Relaxed structures: ZrSe3 on MoSe2

In the stack, the two sheets are strained by up to about 3% to share a cell.

The stack (Mo17Se82Zr16), relaxed in r2SCAN+rVV10:
115
Lattice="11.7335 0 0 -4.9789 13.8737 0 0 0 27.0771" pbc="T T F"
Se 4.964 0.266 7.016
Se 8.123 1.081 7.011
Se -0.45 1.894 7.005
Se 2.708 2.71 7.002
Se 5.867 3.526 6.996
Se 9.024 4.346 6.994
Se 0.449 5.165 6.993
Se 3.611 5.983 6.994
Se 6.77 6.804 6.995
Se -1.805 7.619 6.998
Se 1.351 8.435 7.005
Se 4.507 9.255 7.01
Se 7.665 10.07 7.017
Se -0.91 10.885 7.019
Se 2.248 11.698 7.02
Se 5.404 12.51 7.023
Se -3.172 13.323 7.02
Mo 0.892 3.274 8.649
Mo 4.053 4.088 8.646
Mo 7.206 4.903 8.644
Mo -1.368 5.722 8.645
Mo 1.793 6.534 8.646
Mo 4.953 7.353 8.649
Mo 11.726 0.009 8.673
Mo 3.148 0.824 8.668
Mo 6.307 1.643 8.663
Mo 9.468 2.457 8.655
Mo 8.114 8.168 8.654
Mo -0.465 8.982 8.66
Mo 2.691 9.801 8.667
Mo 5.848 10.615 8.674
Mo -2.725 11.434 8.677
Mo 0.434 12.25 8.675
Mo 3.59 13.067 8.675
Se 4.964 0.276 10.323
Se 8.124 1.097 10.318
Se -0.448 1.915 10.312
Se 2.707 2.729 10.306
Se 5.864 3.542 10.306
Se 9.02 4.354 10.296
Se 0.446 5.167 10.295
Se 3.612 5.979 10.295
Se 6.772 6.794 10.296
Se -1.805 7.608 10.308
Se 1.351 8.417 10.31
Se 4.504 9.232 10.319
Se 7.667 10.05 10.322
Se -0.904 10.87 10.326
Se 2.251 11.694 10.331
Se 5.405 12.512 10.332
Se -3.172 13.329 10.332
Se 10.94 0.794 13.842
Se 2.23 1.738 13.835
Se 4.443 2.537 13.824
Se 7.494 3.48 13.808
Se 8.435 7.741 13.822
Se -0.249 8.684 13.812
Se 1.965 9.48 13.842
Se 4.994 10.424 13.824
Se 7.208 11.223 13.847
Se -1.5 12.158 13.822
Se 0.721 12.938 13.836
Se 3.747 13.871 13.831
Se 9.711 4.272 13.863
Se 0.995 5.208 13.851
Se 3.209 6.012 13.872
Se 6.217 6.95 13.855
Zr 3.963 0.405 15.483
Zr 9.203 2.134 15.486
Zr 2.717 3.869 15.495
Zr 7.959 5.609 15.485
Zr 1.467 7.346 15.492
Zr 6.715 9.083 15.487
Zr 0.223 10.812 15.482
Zr 5.469 12.543 15.494
Se 6.58 1.274 16.418
Se 0.09 3.006 16.422
Se 5.336 4.741 16.421
Se -1.155 6.479 16.42
Se 4.09 8.214 16.423
Se -2.399 9.945 16.418
Se 2.844 11.679 16.421
Se -3.642 13.413 16.422
Se 9.821 0.405 17.494
Se 3.334 2.134 17.492
Se 8.575 3.871 17.488
Se 2.087 5.607 17.495
Se 7.333 7.341 17.489
Se 0.841 9.079 17.491
Se 6.087 10.808 17.495
Se -0.402 12.543 17.488
Zr 0.709 1.271 18.426
Zr 5.954 3.006 18.425
Zr -0.536 4.741 18.424
Zr 4.708 6.475 18.425
Zr -1.781 8.21 18.424
Zr 3.463 9.944 18.426
Zr -3.025 11.677 18.425
Zr 2.219 13.412 18.424
Se 5.461 0.873 20.068
Se 7.676 1.666 20.085
Se 10.705 2.608 20.068
Se 1.187 3.401 20.085
Se 4.216 4.341 20.068
Se 6.432 5.135 20.085
Se 9.46 6.076 20.067
Se -0.058 6.869 20.085
Se 2.971 7.81 20.068
Se 5.186 8.603 20.086
Se 8.216 9.544 20.068
Se -1.302 10.337 20.086
Se 1.726 11.279 20.068
Se 3.942 12.072 20.086
Se 6.971 13.012 20.068
Se -2.547 13.806 20.086
